Relaxed point defects in PdSi64 (P-43m)

Each is one defect in a periodic cell, named by the atoms that it adds and removes. Nearby atoms may have rearranged, and its site needn't be the most stable one. Unless it was free, the lattice is the bulk crystal's, which may come from another functional.

One interstitial Cl atom (ClPdSi64, charge -1), loosely relaxed in r2SCAN:
66
Lattice="10.9106 0 0 0 10.9106 0 0 0 10.9106" pbc="T T T"
Pd 0.573 0.383 0.286
Cl 3.176 1.154 1.246
Si 6.77 1.346 1.336
Si 9.555 4.056 1.335
Si 1.336 6.801 1.34
Si 4.201 9.363 1.281
Si 9.529 9.547 1.336
Si 4.09 4.134 1.379
Si 6.891 6.797 1.363
Si 0.657 2.209 2.167
Si 8.18 2.687 2.671
Si 10.886 5.446 2.708
Si 5.491 5.466 2.702
Si 2.74 8.15 2.671
Si 8.189 8.203 2.731
Si 0.003 10.884 2.717
Si 5.415 10.878 2.698
Si 2.731 3.006 2.975
Si 9.554 1.347 4.037
Si 1.393 9.544 4.035
Si 4.103 1.409 4.112
Si 6.839 4.078 4.054
Si 4.098 6.814 4.069
Si 9.56 6.838 4.077
Si 6.798 9.564 4.079
Si 1.305 4.278 4.257
Si 2.725 0.01 5.423
Si 8.176 0.004 5.403
Si 10.886 2.725 5.424
Si 8.194 5.451 5.423
Si 0.039 8.198 5.42
Si 5.449 8.177 5.418
Si 5.497 2.728 5.451
Si 2.743 5.567 5.544
Si 9.51 9.531 6.739
Si 1.334 1.357 6.783
Si 6.89 1.384 6.785
Si 4.097 4.094 6.792
Si 9.556 4.101 6.809
Si 6.803 6.805 6.784
Si 4.103 9.567 6.779
Si 1.379 6.912 6.879
Si 2.737 2.697 8.125
Si 8.2 8.149 8.129
Si 5.557 10.888 8.064
Si 10.836 10.903 8.098
Si 8.188 2.755 8.186
Si 5.449 5.437 8.156
Si 0.034 5.455 8.161
Si 2.763 8.252 8.223
Si 4.183 1.311 9.36
Si 9.535 1.362 9.528
Si 1.396 4.08 9.504
Si 4.106 6.807 9.535
Si 9.506 6.755 9.514
Si 1.19 9.508 9.497
Si 6.845 9.517 9.493
Si 6.785 4.091 9.55
Si 2.983 10.614 10.597
Si 0.007 2.775 10.846
Si 5.405 2.707 10.874
Si 8.173 5.413 10.896
Si 2.726 5.457 10.889
Si 5.57 8.074 10.858
Si 10.833 8.108 10.888
Si 8.154 10.904 10.879

One interstitial Cl atom (ClPdSi64, charge +1), loosely relaxed in r2SCAN:
66
Lattice="10.9106 0 0 0 10.9106 0 0 0 10.9106" pbc="T T T"
Si 5.485 2.705 0.023
Si 2.707 5.442 0.007
Si 8.163 5.479 0.02
Si 2.765 10.897 0.038
Si 0.034 2.845 0.09
Si 5.29 8.063 0.073
Si 7.776 10.484 0.464
Si 4.134 4.125 1.347
Si 9.482 4.117 1.408
Si 1.357 6.793 1.397
Si 6.8 6.834 1.385
Si 4.037 9.528 1.444
Si 9.68 9.569 1.365
Si 1.433 1.42 1.495
Si 6.688 1.344 1.563
Si 10.874 5.472 2.749
Si 8.169 8.258 2.698
Si 0.03 0.061 2.811
Si 8.161 2.722 2.782
Si 2.791 2.811 2.761
Si 5.454 5.478 2.754
Si 2.678 8.171 2.785
Si 5.342 10.901 2.86
Si 9.537 1.392 4.143
Si 1.367 4.131 4.088
Si 6.795 4.115 4.12
Si 4.081 6.829 4.125
Si 9.531 6.91 4.059
Si 6.812 9.579 4.132
Si 4.044 1.403 4.158
Si 1.345 9.561 4.154
Si 0.033 2.758 5.446
Si 8.151 5.579 5.379
Si 2.724 0.023 5.475
Si 8.172 0.032 5.49
Si 5.438 2.743 5.488
Si 2.718 5.468 5.478
Si 5.46 8.193 5.473
Si 10.869 8.218 5.496
Si 9.614 4.301 6.647
Si 1.408 1.396 6.808
Si 6.828 1.413 6.842
Si 4.082 4.112 6.85
Si 1.362 6.859 6.813
Si 4.123 9.599 6.816
Si 6.806 6.848 6.855
Si 9.501 9.58 6.871
Si 8.213 3.021 7.947
Si 2.789 8.175 8.123
Si 0.092 10.895 8.103
Si 5.47 0.012 8.231
Si 2.741 2.732 8.215
Si 0.019 5.508 8.18
Si 5.457 5.455 8.208
Si 8.159 8.197 8.249
Si 9.93 1.87 9.118
Si 1.362 4.116 9.545
Si 4.025 6.766 9.542
Si 1.451 9.449 9.531
Si 4.094 1.364 9.585
Si 6.841 4.109 9.557
Si 9.532 6.813 9.562
Si 6.624 9.361 9.633
Cl 8.064 0.942 9.708
Pd 0.273 0.356 10.571
Si 0.042 8.12 10.888

One interstitial Cl atom (ClPdSi64, atomic moments summing to 0.3 μB), loosely relaxed in r2SCAN:
66
Lattice="10.9106 0 0 0 10.9106 0 0 0 10.9106" pbc="T T T"
Si 5.488 2.709 0.019
Si 2.715 5.434 0.013
Si 8.16 5.474 0.02
Si 2.75 10.904 0.039
Si 0.038 2.832 0.115
Si 5.293 8.074 0.069
Si 7.764 10.487 0.452
Si 4.14 4.124 1.352
Si 9.488 4.123 1.412
Si 1.358 6.794 1.395
Si 6.806 6.846 1.384
Si 4.035 9.535 1.439
Si 9.676 9.577 1.362
Si 1.427 1.429 1.508
Si 6.694 1.354 1.544
Si 8.193 8.256 2.695
Si 0.035 0.049 2.814
Si 8.163 2.721 2.776
Si 2.798 2.805 2.767
Si 5.461 5.478 2.751
Si 10.879 5.472 2.755
Si 2.678 8.172 2.785
Si 5.352 10.905 2.845
Si 9.537 1.386 4.142
Si 1.369 4.126 4.093
Si 6.797 4.114 4.12
Si 4.086 6.832 4.126
Si 9.537 6.906 4.074
Si 6.818 9.577 4.12
Si 4.053 1.402 4.154
Si 1.346 9.559 4.161
Si 0.027 2.753 5.45
Si 8.153 5.569 5.384
Si 2.728 0.025 5.47
Si 8.167 0.03 5.495
Si 5.433 2.744 5.485
Si 2.717 5.47 5.482
Si 5.466 8.197 5.472
Si 10.872 8.215 5.508
Si 9.599 4.285 6.654
Si 1.406 1.393 6.808
Si 6.807 1.414 6.833
Si 1.355 6.853 6.828
Si 4.117 9.597 6.811
Si 4.076 4.109 6.853
Si 6.806 6.846 6.853
Si 9.508 9.586 6.879
Si 8.186 3.001 7.935
Si 2.788 8.172 8.13
Si 0.1 10.897 8.111
Si 5.458 0.009 8.219
Si 2.733 2.731 8.224
Si 0.01 5.487 8.189
Si 5.45 5.458 8.208
Si 8.153 8.201 8.248
Si 9.988 1.93 9.074
Si 6.835 4.11 9.547
Si 4.027 6.771 9.549
Si 1.439 9.456 9.524
Si 4.093 1.365 9.587
Si 1.348 4.105 9.567
Si 9.53 6.813 9.563
Si 6.612 9.378 9.623
Cl 8.108 0.916 9.675
Pd 0.245 0.356 10.593
Si 0.04 8.123 10.89
